Relaxed structures: Pnma SrSnO3(010) on Pnma YCuS2(100)

3 cells of SrSnO3(010) on 4 of YCuS2(100), with [101] along [010]; the film is strained by +2.7% and −2.8% in the plane and +0.1% along its normal. The learned potential PET-MAD placed the film on the substrate, for up to three pairs of terminations. DFT then relaxed up to 6 Å on each side of the interface, with the rest of the substrate held and the rest of the film rigid, and the same atoms of each slab alone.

The interface (24 Cu, 90 O, 48 S, 30 Sn, 30 Sr and 24 Y atoms), relaxed in r2SCAN+rVV10:
246
Lattice="-7.8602 0 0 -3.9301 -12.4583 0 0 0 53.76" pbc="T T F"
S -8.839 -7.745 7.37
S -4.909 -7.745 7.37
S -4.909 -1.516 7.37
S -0.979 -1.516 7.37
Y -6.875 -6.415 8.426
Y -2.944 -6.415 8.426
Y -6.875 -0.186 8.426
Y -2.945 -0.186 8.426
Cu -8.83 -8.601 9.474
Cu -4.9 -8.601 9.474
Cu -4.9 -2.372 9.474
Cu -0.97 -2.372 9.474
S -8.843 -10.948 9.577
S -4.913 -10.948 9.577
S -8.843 -4.719 9.577
S -4.913 -4.719 9.577
Cu -10.807 -10.148 10.701
Cu -6.877 -10.148 10.701
S -6.875 -7.816 10.687
S -2.945 -7.816 10.687
Cu -6.877 -3.919 10.701
Cu -2.947 -3.919 10.701
S -6.875 -1.587 10.687
S -2.945 -1.587 10.687
Y -8.842 -6.251 11.91
Y -4.912 -6.251 11.91
Y -4.912 -0.022 11.91
Y -0.982 -0.022 11.91
S -10.808 -10.967 12.843
S -6.878 -10.967 12.843
S -6.878 -4.738 12.843
S -2.948 -4.738 12.843
S -8.843 -7.852 14.074
S -4.913 -7.852 14.074
S -4.913 -1.623 14.074
S -0.983 -1.623 14.074
Y -10.808 -9.372 15.014
Y -6.878 -9.372 15.014
Y -6.878 -3.143 15.014
Y -2.948 -3.143 15.014
Cu -8.843 -6.995 16.19
Cu -4.913 -6.995 16.19
Cu -4.913 -0.766 16.19
Cu -0.983 -0.766 16.19
S -8.843 -10.888 16.294
S -4.913 -10.888 16.294
S -8.843 -4.659 16.294
S -4.913 -4.659 16.294
S -6.878 -7.799 17.322
S -2.948 -7.799 17.322
S -6.878 -1.57 17.322
S -2.948 -1.57 17.322
Cu -10.808 -11.692 17.426
Cu -6.878 -11.692 17.426
Cu -6.878 -5.463 17.426
Cu -2.948 -5.463 17.426
Y -8.843 -9.316 18.601
Y -4.913 -9.316 18.601
Y -4.913 -3.086 18.601
Y -0.983 -3.086 18.601
S -10.808 -10.835 19.542
S -6.878 -10.835 19.542
S -6.878 -4.606 19.542
S -2.948 -4.606 19.542
S -8.843 -7.721 20.773
S -4.913 -7.721 20.773
S -4.913 -1.491 20.773
S -0.983 -1.491 20.773
Y -10.807 -12.431 21.673
Y -6.878 -12.431 21.673
Y -6.879 -6.205 21.747
Y -2.946 -6.205 21.748
S -8.839 -4.598 22.786
S -8.839 -10.918 22.922
S -4.915 -10.913 22.901
Cu -8.84 -8.519 22.91
Cu -4.913 -8.508 22.924
S -4.913 -4.662 22.928
Cu -4.915 -2.36 22.859
Cu -0.979 -2.304 22.875
Cu -6.905 -3.834 23.741
Cu -2.92 -3.824 23.731
Cu -10.815 -10.031 23.836
Cu -6.869 -10.035 23.86
S -6.893 -7.767 24.109
S -2.934 -7.765 24.099
S -6.868 -1.517 24.102
S -2.953 -1.515 24.105
Y -0.976 -0.003 25.228
Y -8.843 -12.455 25.259
S -2.769 -4.943 25.716
S -7.036 -4.914 25.752
S -10.83 -10.795 25.98
S -6.85 -10.811 26.005
Y -4.903 -6.739 26.062
Y -8.83 -7.036 26.38
O -6.631 -7.433 27.431
O -3.174 -7.442 27.44
O -4.918 -0.757 27.466
O -0.963 -0.652 27.467
O -8.829 -8.832 27.799
O -4.894 -5.31 27.996
Sn -10.792 -9.371 28.1
Sn -6.867 -9.351 28.121
Sn -6.859 -4.74 28.111
Sn -2.938 -4.707 28.064
Sn -6.879 -0.729 28.249
Sn -2.939 -0.707 28.218
O -8.844 -5.446 28.287
O -2.939 -2.747 28.461
O -4.901 -9.377 28.586
O -6.825 -2.778 28.6
O -10.604 -11.268 28.853
O -7.031 -11.257 28.884
Sr -4.863 -7.128 29.876
O -6.647 -5.221 30.13
O -3.192 -5.002 30.123
O -10.485 -8.91 30.153
O -7.18 -8.821 30.168
Sr -8.831 -6.977 30.231
O -2.596 -0.957 30.233
O -7.383 -0.83 30.236
Sr -4.899 -11.165 30.302
Sr -4.847 -2.96 30.291
Sr -0.98 -2.846 30.257
Sr -8.833 -10.937 30.459
O -4.918 -8.832 31.837
O -4.938 -0.633 31.767
O -8.85 -4.707 31.868
O -6.667 -2.906 32.038
O -6.705 -11.154 32.094
O -2.675 -7.007 32.136
Sn -6.871 -9.067 32.203
Sn -2.969 -9.037 32.194
Sn -6.892 -4.975 32.195
Sn -2.95 -4.999 32.2
Sn -6.898 -0.84 32.207
Sn -2.97 -0.784 32.214
O -10.988 -11.162 32.336
O -3.164 -2.888 32.351
O -8.85 -9.338 32.543
O -7.121 -7.014 32.463
O -4.919 -5.143 32.534
O -1 -1.004 32.626
Sr -5.006 -11.303 34.224
Sr -8.976 -11.246 34.224
O -6.519 -9.282 34.223
O -3.212 -8.797 34.223
Sr -8.936 -7.15 34.224
Sr -5.045 -7.093 34.224
O -2.589 -5.129 34.223
O -7.141 -4.644 34.223
Sr -5.006 -2.998 34.224
Sr -1.115 -2.94 34.224
O -6.519 -0.976 34.223
O -3.212 -0.491 34.223
O -8.845 -9.373 35.903
O -4.915 -5.22 35.903
O -0.985 -1.067 35.903
O -11.063 -11.166 36.004
O -7.133 -7.014 36.004
O -3.202 -2.861 36.004
Sn -6.882 -9.093 36.246
Sn -2.952 -9.091 36.246
Sn -6.882 -4.939 36.246
Sn -2.952 -4.94 36.246
Sn -6.882 -0.787 36.246
Sn -2.952 -0.786 36.246
O -6.625 -11.17 36.487
O -2.695 -7.018 36.487
O -6.625 -2.865 36.487
O -4.918 -8.81 36.59
O -8.849 -4.658 36.59
O -4.918 -0.505 36.59
Sr -8.72 -11.088 38.27
Sr -4.827 -11.034 38.269
O -10.553 -9.388 38.268
O -7.246 -8.904 38.268
Sr -8.757 -6.881 38.269
Sr -4.789 -6.935 38.27
O -6.622 -5.235 38.268
O -3.316 -4.751 38.268
Sr -8.719 -2.782 38.27
Sr -4.827 -2.728 38.269
O -2.692 -1.082 38.268
O -7.246 -0.598 38.268
O -4.919 -8.81 39.948
O -8.849 -4.657 39.948
O -4.919 -0.504 39.948
O -6.625 -11.17 40.049
O -2.695 -7.017 40.049
O -6.625 -2.865 40.049
Sn -6.881 -9.092 40.291
Sn -2.952 -9.091 40.291
Sn -6.882 -4.939 40.291
Sn -2.951 -4.94 40.291
Sn -6.881 -0.787 40.291
Sn -2.952 -0.786 40.291
O -11.065 -11.167 40.533
O -7.135 -7.014 40.533
O -3.205 -2.861 40.533
O -8.844 -9.374 40.633
O -4.914 -5.221 40.633
O -0.984 -1.068 40.633
Sr -8.976 -11.265 42.287
Sr -5.021 -11.303 42.284
O -6.529 -9.267 42.311
O -3.192 -8.796 42.312
Sr -8.951 -7.151 42.284
Sr -5.046 -7.112 42.287
O -2.599 -5.114 42.311
O -7.122 -4.643 42.312
Sr -5.021 -2.998 42.284
Sr -1.116 -2.96 42.287
O -6.529 -0.961 42.311
O -3.192 -0.491 42.312
O -8.844 -9.458 44.019
O -4.914 -5.306 44.019
O -0.984 -1.153 44.019
O -11.142 -11.159 44.103
O -7.211 -7.006 44.103
O -3.281 -2.853 44.103
Sn -6.87 -9.085 44.338
Sn -2.954 -9.073 44.342
Sn -6.884 -4.92 44.342
Sn -2.939 -4.932 44.338
Sn -6.87 -0.779 44.338
Sn -2.954 -0.767 44.342
O -6.539 -11.16 44.531
O -2.609 -7.007 44.531
O -6.539 -2.855 44.531
O -4.917 -8.681 44.586
O -8.847 -4.528 44.586
O -4.917 -0.376 44.586
Sr -4.73 -11.096 46.197
Sr -8.773 -10.953 46.172
Sr -8.66 -6.943 46.197
Sr -4.843 -6.8 46.172
Sr -4.73 -2.791 46.197
Sr -0.913 -2.647 46.172
O -10.66 -9.357 46.356
O -7.167 -8.96 46.352
O -6.73 -5.204 46.356
O -3.237 -4.807 46.352
O -2.8 -1.051 46.356
O -7.167 -0.654 46.352

The strained slab of Pnma SrSnO3(010) alone (90 O, 30 Sn and 30 Sr atoms), relaxed in r2SCAN+rVV10:
150
Lattice="-7.8602 0 0 -3.9301 -12.4583 0 0 0 32" pbc="T T F"
O -8.82 -9.294 6.647
O -4.89 -5.142 6.647
O -0.96 -0.989 6.647
Sn -10.724 -9.146 7.231
Sn -6.919 -9.124 7.231
Sn -6.794 -4.994 7.231
Sn -2.989 -4.971 7.231
Sn -6.919 -0.819 7.231
Sn -2.864 -0.841 7.231
O -10.862 -11.219 7.294
O -6.932 -7.066 7.294
O -3.001 -2.913 7.294
O -6.784 -11.221 7.418
O -4.894 -9.082 7.408
O -2.853 -7.068 7.418
O -8.823 -4.929 7.408
O -6.784 -2.915 7.418
O -4.894 -0.776 7.408
Sr -8.796 -11.215 9.103
Sr -4.866 -7.062 9.104
Sr -0.936 -2.909 9.103
Sr -4.873 -11.128 9.174
O -10.43 -9.268 9.214
O -7.284 -9.06 9.21
Sr -8.803 -6.975 9.174
O -6.5 -5.115 9.213
O -3.353 -4.907 9.209
Sr -4.873 -2.822 9.175
O -2.57 -0.962 9.213
O -7.284 -0.754 9.209
O -4.921 -8.931 10.8
O -8.851 -4.778 10.8
O -4.921 -0.625 10.8
O -6.662 -11.224 11.033
O -2.732 -7.071 11.033
O -6.662 -2.918 11.033
Sn -6.891 -9.169 11.221
Sn -2.951 -9.137 11.221
Sn -6.881 -4.984 11.221
Sn -2.961 -5.017 11.221
Sn -6.891 -0.864 11.221
Sn -2.951 -0.831 11.221
O -11.027 -11.224 11.389
O -7.097 -7.071 11.389
O -3.167 -2.918 11.389
O -8.849 -9.373 11.621
O -4.919 -5.22 11.621
O -0.989 -1.068 11.621
Sr -5.002 -11.353 13.232
Sr -8.972 -11.296 13.231
O -6.515 -9.332 13.231
O -3.208 -8.847 13.23
Sr -8.932 -7.2 13.232
Sr -5.042 -7.143 13.231
O -2.585 -5.179 13.231
O -7.138 -4.694 13.23
Sr -5.002 -3.047 13.232
Sr -1.112 -2.99 13.231
O -6.515 -1.026 13.231
O -3.208 -0.541 13.23
O -8.841 -9.423 14.91
O -4.911 -5.27 14.91
O -0.981 -1.117 14.91
O -11.059 -11.216 15.011
O -7.129 -7.064 15.011
O -3.199 -2.911 15.011
Sn -6.878 -9.143 15.253
Sn -2.948 -9.141 15.254
Sn -6.878 -4.989 15.254
Sn -2.948 -4.99 15.253
Sn -6.878 -0.837 15.253
Sn -2.948 -0.836 15.254
O -6.622 -11.22 15.494
O -2.692 -7.068 15.494
O -6.622 -2.915 15.494
O -4.915 -8.861 15.597
O -8.845 -4.708 15.597
O -4.915 -0.555 15.597
Sr -8.716 -11.138 17.277
Sr -4.823 -11.084 17.277
O -10.549 -9.438 17.276
O -7.243 -8.954 17.276
Sr -4.786 -6.985 17.277
Sr -8.753 -6.931 17.277
O -6.619 -5.285 17.276
O -3.312 -4.801 17.276
Sr -8.716 -2.832 17.277
Sr -4.823 -2.778 17.277
O -2.689 -1.132 17.276
O -7.243 -0.648 17.276
O -4.915 -8.86 18.956
O -8.845 -4.707 18.956
O -4.915 -0.554 18.956
O -6.621 -11.22 19.057
O -2.691 -7.067 19.057
O -6.621 -2.914 19.057
Sn -6.877 -9.142 19.299
Sn -2.948 -9.142 19.299
Sn -6.878 -4.989 19.299
Sn -2.947 -4.99 19.299
Sn -6.877 -0.837 19.299
Sn -2.948 -0.836 19.299
O -11.061 -11.217 19.541
O -7.131 -7.064 19.541
O -3.201 -2.912 19.541
O -8.841 -9.424 19.64
O -4.91 -5.271 19.64
O -0.98 -1.118 19.64
Sr -5.018 -11.354 21.292
Sr -8.972 -11.315 21.295
O -6.525 -9.317 21.319
O -3.188 -8.846 21.319
Sr -8.948 -7.201 21.292
Sr -5.042 -7.162 21.295
O -2.595 -5.164 21.319
O -7.118 -4.693 21.319
Sr -5.017 -3.048 21.292
Sr -1.112 -3.01 21.295
O -6.525 -1.011 21.319
O -3.188 -0.541 21.319
O -8.841 -9.508 23.027
O -4.91 -5.356 23.027
O -0.98 -1.203 23.027
O -11.138 -11.209 23.11
O -7.208 -7.056 23.11
O -3.278 -2.903 23.11
Sn -6.866 -9.135 23.346
Sn -2.951 -9.123 23.35
Sn -6.881 -4.97 23.35
Sn -2.936 -4.982 23.346
Sn -6.866 -0.83 23.346
Sn -2.951 -0.817 23.35
O -6.535 -11.21 23.538
O -2.605 -7.057 23.538
O -6.535 -2.905 23.538
O -4.913 -8.731 23.593
O -8.844 -4.578 23.593
O -4.913 -0.425 23.593
Sr -4.726 -11.146 25.204
Sr -8.769 -11.003 25.179
Sr -8.656 -6.993 25.204
Sr -4.839 -6.85 25.179
Sr -4.726 -2.841 25.204
Sr -0.909 -2.697 25.179
O -10.657 -9.407 25.364
O -7.163 -9.01 25.359
O -6.726 -5.254 25.364
O -3.233 -4.857 25.359
O -2.796 -1.101 25.364
O -7.163 -0.704 25.359

The interface (24 Cu, 90 O, 48 S, 30 Sn, 30 Sr and 24 Y atoms), relaxed in r2SCAN+rVV10:
246
Lattice="-7.8602 0 0 -3.9301 -12.4583 0 0 0 53.76" pbc="T T F"
S -8.839 -7.745 6.922
S -4.909 -7.745 6.922
S -4.909 -1.516 6.922
S -0.979 -1.516 6.922
Y -6.875 -6.415 7.978
Y -2.944 -6.415 7.978
Y -6.875 -0.186 7.978
Y -2.945 -0.186 7.978
Cu -8.83 -8.601 9.026
Cu -4.9 -8.601 9.026
Cu -4.9 -2.372 9.026
Cu -0.97 -2.372 9.026
S -8.843 -10.948 9.129
S -4.913 -10.948 9.129
S -8.843 -4.719 9.129
S -4.913 -4.719 9.129
S -6.875 -7.816 10.239
S -2.945 -7.816 10.239
S -6.875 -1.587 10.239
S -2.945 -1.587 10.239
Cu -10.807 -10.148 10.253
Cu -6.877 -10.148 10.253
Cu -6.877 -3.919 10.253
Cu -2.947 -3.919 10.253
Y -8.842 -6.251 11.462
Y -4.912 -6.251 11.462
Y -4.912 -0.022 11.462
Y -0.982 -0.022 11.462
S -10.808 -10.967 12.395
S -6.878 -10.967 12.395
S -6.878 -4.738 12.395
S -2.948 -4.738 12.395
S -8.843 -7.852 13.626
S -4.913 -7.852 13.626
S -4.913 -1.623 13.626
S -0.983 -1.623 13.626
Y -10.808 -9.372 14.566
Y -6.878 -9.372 14.566
Y -6.878 -3.143 14.566
Y -2.948 -3.143 14.566
Cu -8.843 -6.995 15.742
Cu -4.913 -6.995 15.742
Cu -4.913 -0.766 15.742
Cu -0.983 -0.766 15.742
S -8.843 -10.888 15.846
S -4.913 -10.888 15.846
S -8.843 -4.659 15.846
S -4.913 -4.659 15.846
S -6.878 -7.799 16.874
S -2.948 -7.799 16.874
S -6.878 -1.57 16.874
S -2.948 -1.57 16.874
Cu -10.808 -11.692 16.978
Cu -6.878 -11.692 16.978
Cu -6.878 -5.463 16.978
Cu -2.948 -5.463 16.978
Y -8.843 -9.316 18.153
Y -4.913 -9.316 18.153
Y -4.913 -3.086 18.153
Y -0.983 -3.086 18.153
S -10.808 -10.835 19.094
S -6.878 -10.835 19.094
S -6.878 -4.606 19.094
S -2.948 -4.606 19.094
S -8.843 -7.721 20.325
S -4.913 -7.721 20.325
S -4.913 -1.491 20.325
S -0.983 -1.491 20.325
Y -6.875 -6.213 21.211
Y -2.946 -6.211 21.211
Y -10.805 -12.421 21.306
Y -6.885 -12.422 21.308
Cu -8.834 -8.614 22.414
Cu -4.914 -8.589 22.424
S -8.83 -4.585 22.402
S -4.914 -4.594 22.403
S -8.847 -10.931 22.533
S -4.919 -10.912 22.476
Cu -4.917 -2.228 22.497
Cu -0.986 -2.217 22.521
Cu -10.819 -10.103 23.41
Cu -6.872 -10.113 23.432
Cu -2.932 -3.796 23.53
S -6.869 -7.739 23.565
S -2.939 -7.736 23.564
Cu -6.877 -3.788 23.564
S -6.843 -1.486 23.733
S -2.998 -1.494 23.729
Y -8.828 -6.092 24.554
Y -4.901 -6.09 24.56
Y -1.006 -0.087 25.192
Y -8.88 -12.394 25.482
S -10.88 -10.729 25.594
S -6.878 -10.748 25.612
S -2.931 -4.719 25.633
S -6.868 -4.707 25.678
O -0.953 -0.973 27.034
O -4.984 -0.411 27.598
Sr -6.946 -2.261 27.912
Sr -2.854 -2.226 27.989
Sr -10.692 -9.627 28.131
O -8.593 -8.047 28.127
Sr -6.764 -9.822 28.236
O -5.033 -7.934 28.183
O -4.682 -4.242 28.247
Sr -6.739 -5.962 28.339
Sr -2.838 -5.879 28.342
O -8.989 -4.04 28.255
O -6.779 -12.003 29.505
Sn -8.767 -12.425 29.801
O -4.562 -10.306 29.803
O -9.032 -10.336 29.942
O -2.875 -7.837 29.948
O -6.82 -3.641 29.958
O -4.45 -1.936 30.028
O -6.855 -0.279 30.002
Sn -4.899 -12.328 30.108
Sn -8.751 -8.098 30.139
Sn -4.855 -8.124 30.19
O -8.464 -6.075 30.218
Sn -8.785 -3.999 30.221
Sn -4.852 -3.987 30.203
O -1.256 -1.88 30.295
O -6.81 -8.515 30.506
O -5.122 -6.088 30.494
O -2.883 -4.321 30.594
O -8.528 -12.394 32.042
O -5.063 -12.027 32.112
Sr -10.722 -10.391 32.073
Sr -6.898 -1.958 32.078
Sr -6.956 -10.342 32.18
O -4.471 -8.431 32.166
O -9.075 -8.095 32.155
Sr -6.902 -6.157 32.23
Sr -2.972 -6.215 32.195
O -8.375 -4.099 32.202
O -5.125 -3.685 32.198
Sr -3.01 -2.032 32.166
O -6.803 -8.448 33.827
O -2.873 -4.295 33.827
O -6.803 -0.142 33.827
O -9.021 -10.241 33.928
O -5.091 -6.088 33.928
O -1.161 -1.936 33.928
Sn -8.77 -12.32 34.17
Sn -4.84 -12.319 34.171
Sn -8.77 -8.166 34.171
Sn -4.84 -8.168 34.17
Sn -8.77 -4.015 34.17
Sn -4.84 -4.013 34.171
O -4.584 -10.245 34.411
O -8.514 -6.093 34.411
O -4.584 -1.94 34.411
O -6.807 -12.038 34.514
O -2.877 -7.885 34.514
O -6.807 -3.732 34.514
O -9.135 -12.132 36.193
Sr -6.678 -10.162 36.194
Sr -10.645 -10.109 36.193
O -8.511 -8.462 36.193
O -5.204 -7.979 36.193
Sr -6.715 -5.956 36.193
Sr -2.748 -6.01 36.194
O -4.58 -4.31 36.193
O -1.274 -3.826 36.193
Sr -6.678 -1.857 36.194
Sr -2.785 -1.803 36.193
O -0.65 -0.157 36.193
O -6.807 -12.037 37.872
O -2.877 -7.885 37.872
O -6.807 -3.732 37.872
O -4.583 -10.245 37.974
O -8.513 -6.092 37.974
O -4.583 -1.939 37.974
Sn -8.769 -12.32 38.216
Sn -4.84 -12.319 38.215
Sn -8.77 -8.166 38.215
Sn -4.839 -8.167 38.216
Sn -8.769 -4.014 38.216
Sn -4.84 -4.013 38.215
O -9.023 -10.242 38.458
O -5.093 -6.089 38.458
O -1.163 -1.936 38.458
O -6.802 -8.449 38.557
O -2.872 -4.296 38.557
O -6.802 -0.143 38.557
O -5.1 -12.024 40.238
Sr -10.824 -10.378 40.239
Sr -6.934 -10.321 40.239
O -4.477 -8.357 40.238
O -9.03 -7.871 40.238
Sr -6.894 -6.225 40.239
Sr -3.004 -6.168 40.239
O -8.407 -4.204 40.238
O -5.1 -3.719 40.238
Sr -2.964 -2.072 40.239
Sr -6.934 -2.015 40.239
O -4.477 -0.051 40.238
O -6.803 -8.448 41.918
O -2.873 -4.295 41.918
O -6.803 -0.142 41.918
O -9.021 -10.241 42.019
O -5.091 -6.088 42.019
O -1.161 -1.936 42.019
Sn -4.84 -12.309 42.249
Sn -8.77 -8.156 42.249
Sn -4.84 -4.003 42.249
Sn -8.773 -12.336 42.252
Sn -4.843 -8.184 42.252
Sn -8.773 -4.031 42.252
O -4.573 -10.244 42.443
O -8.503 -6.091 42.443
O -4.573 -1.939 42.443
O -6.808 -12.053 42.654
O -2.877 -7.9 42.654
O -6.808 -3.748 42.654
O -9.151 -12.208 44.265
Sr -10.669 -10.127 44.299
O -8.433 -8.332 44.258
O -5.221 -8.055 44.265
Sr -6.739 -5.974 44.299
O -4.503 -4.179 44.258
O -1.29 -3.903 44.265
Sr -2.809 -1.821 44.299
O -0.573 -0.027 44.258
Sr -6.737 -10.214 44.38
Sr -2.807 -6.062 44.38
Sr -6.737 -1.909 44.38
O -4.706 -10.239 46.042
O -8.636 -6.086 46.042
O -4.706 -1.933 46.042
O -6.776 -12.22 46.078
O -2.846 -8.067 46.078
O -6.776 -3.914 46.078
O -8.851 -10.234 46.213
O -4.921 -6.081 46.213
O -0.991 -1.929 46.213
Sn -8.796 -12.288 46.251
Sn -4.75 -12.316 46.251
Sn -8.68 -8.163 46.251
Sn -4.866 -8.136 46.251
Sn -8.796 -3.983 46.251
Sn -4.75 -4.01 46.251
O -6.771 -8.37 46.807
O -2.841 -4.217 46.807
O -6.771 -0.065 46.807

The strained slab of Pnma SrSnO3(010) alone (90 O, 30 Sn and 30 Sr atoms), relaxed in r2SCAN+rVV10:
150
Lattice="-7.8602 0 0 -3.9301 -12.4583 0 0 0 32" pbc="T T F"
O -4.69 -4.281 6.65
O -9.057 -12.182 6.654
O -8.617 -8.43 6.65
O -5.126 -8.032 6.654
O -9.058 -3.878 6.654
O -0.759 -0.128 6.65
Sr -10.543 -10.171 6.809
Sr -6.731 -10.024 6.838
Sr -6.614 -6.024 6.809
Sr -2.801 -5.87 6.838
Sr -2.682 -1.867 6.809
Sr -6.73 -1.718 6.837
O -6.801 -11.904 8.423
O -2.871 -7.752 8.421
O -6.802 -3.597 8.423
O -4.497 -10.231 8.475
O -8.427 -6.077 8.475
O -4.498 -1.925 8.474
Sn -8.753 -12.308 8.664
Sn -4.84 -12.296 8.661
Sn -4.823 -8.156 8.664
Sn -8.77 -8.143 8.661
Sn -8.754 -4.003 8.664
Sn -4.841 -3.99 8.66
O -9.09 -10.229 8.899
O -5.16 -6.077 8.899
O -1.231 -1.924 8.9
O -6.799 -8.518 8.988
O -2.869 -4.365 8.987
O -6.799 -0.212 8.987
O -5.078 -12.024 10.696
Sr -10.835 -10.373 10.719
Sr -6.929 -10.332 10.716
O -4.487 -8.336 10.697
O -9.009 -7.871 10.696
Sr -6.905 -6.22 10.719
Sr -2.999 -6.178 10.715
O -8.418 -4.183 10.697
O -5.078 -3.719 10.696
Sr -2.975 -2.068 10.719
Sr -6.93 -2.026 10.715
O -4.487 -0.03 10.697
O -6.801 -8.442 12.371
O -2.871 -4.289 12.371
O -6.801 -0.137 12.371
O -9.019 -10.236 12.472
O -5.089 -6.083 12.472
O -1.159 -1.93 12.472
Sn -8.768 -12.315 12.714
Sn -4.838 -12.313 12.714
Sn -8.768 -8.161 12.714
Sn -4.838 -8.162 12.714
Sn -8.768 -4.009 12.714
Sn -4.838 -4.008 12.714
O -4.582 -10.24 12.955
O -8.512 -6.087 12.955
O -4.582 -1.934 12.955
O -6.805 -12.033 13.058
O -2.875 -7.88 13.058
O -6.805 -3.727 13.058
O -9.133 -12.126 14.736
Sr -6.676 -10.157 14.738
Sr -10.643 -10.103 14.737
O -8.509 -8.457 14.737
O -5.203 -7.973 14.736
Sr -6.713 -5.95 14.737
Sr -2.746 -6.004 14.738
O -4.579 -4.304 14.737
O -1.273 -3.82 14.736
Sr -6.676 -1.851 14.738
Sr -2.783 -1.798 14.737
O -0.649 -0.151 14.737
O -6.806 -12.032 16.416
O -2.876 -7.879 16.416
O -6.806 -3.726 16.416
O -4.582 -10.239 16.518
O -8.512 -6.087 16.518
O -4.582 -1.934 16.518
Sn -8.768 -12.314 16.76
Sn -4.839 -12.314 16.759
Sn -8.769 -8.161 16.759
Sn -4.838 -8.162 16.76
Sn -8.768 -4.009 16.76
Sn -4.839 -4.008 16.759
O -9.022 -10.236 17.002
O -5.092 -6.084 17.002
O -1.161 -1.931 17.002
O -6.801 -8.443 17.101
O -2.871 -4.29 17.101
O -6.801 -0.138 17.101
O -5.098 -12.019 18.782
Sr -10.823 -10.372 18.783
Sr -6.932 -10.315 18.783
O -4.476 -8.351 18.782
O -9.028 -7.866 18.782
Sr -6.893 -6.22 18.783
Sr -3.002 -6.162 18.783
O -8.406 -4.198 18.782
O -5.098 -3.713 18.782
Sr -2.962 -2.067 18.783
Sr -6.932 -2.01 18.783
O -4.476 -0.045 18.782
O -6.801 -8.442 20.462
O -2.871 -4.289 20.462
O -6.801 -0.137 20.462
O -9.019 -10.236 20.563
O -5.089 -6.083 20.563
O -1.159 -1.93 20.563
Sn -8.771 -12.331 20.796
Sn -4.838 -12.304 20.793
Sn -8.768 -8.151 20.793
Sn -4.841 -8.178 20.796
Sn -8.771 -4.026 20.796
Sn -4.838 -3.998 20.793
O -4.572 -10.239 20.986
O -8.502 -6.086 20.986
O -4.572 -1.933 20.986
O -6.806 -12.048 21.198
O -2.876 -7.895 21.198
O -6.806 -3.742 21.198
O -9.149 -12.203 22.809
Sr -10.668 -10.121 22.843
O -8.432 -8.327 22.802
O -5.219 -8.05 22.809
Sr -6.738 -5.968 22.843
O -4.502 -4.174 22.802
O -1.289 -3.897 22.809
Sr -2.808 -1.816 22.843
O -0.571 -0.021 22.802
Sr -6.736 -10.209 22.924
Sr -2.805 -6.056 22.924
Sr -6.736 -1.904 22.924
O -6.775 -12.214 24.622
O -4.704 -10.233 24.586
O -2.845 -8.062 24.622
O -8.634 -6.081 24.586
O -6.775 -3.909 24.622
O -4.704 -1.928 24.586
Sn -8.795 -12.283 24.795
Sn -4.748 -12.31 24.795
O -8.849 -10.229 24.757
Sn -8.678 -8.158 24.795
Sn -4.865 -8.13 24.795
O -4.919 -6.076 24.757
Sn -8.795 -3.977 24.795
Sn -4.748 -4.005 24.795
O -0.989 -1.923 24.757
O -6.77 -8.365 25.351
O -2.84 -4.212 25.351
O -6.77 -0.059 25.351
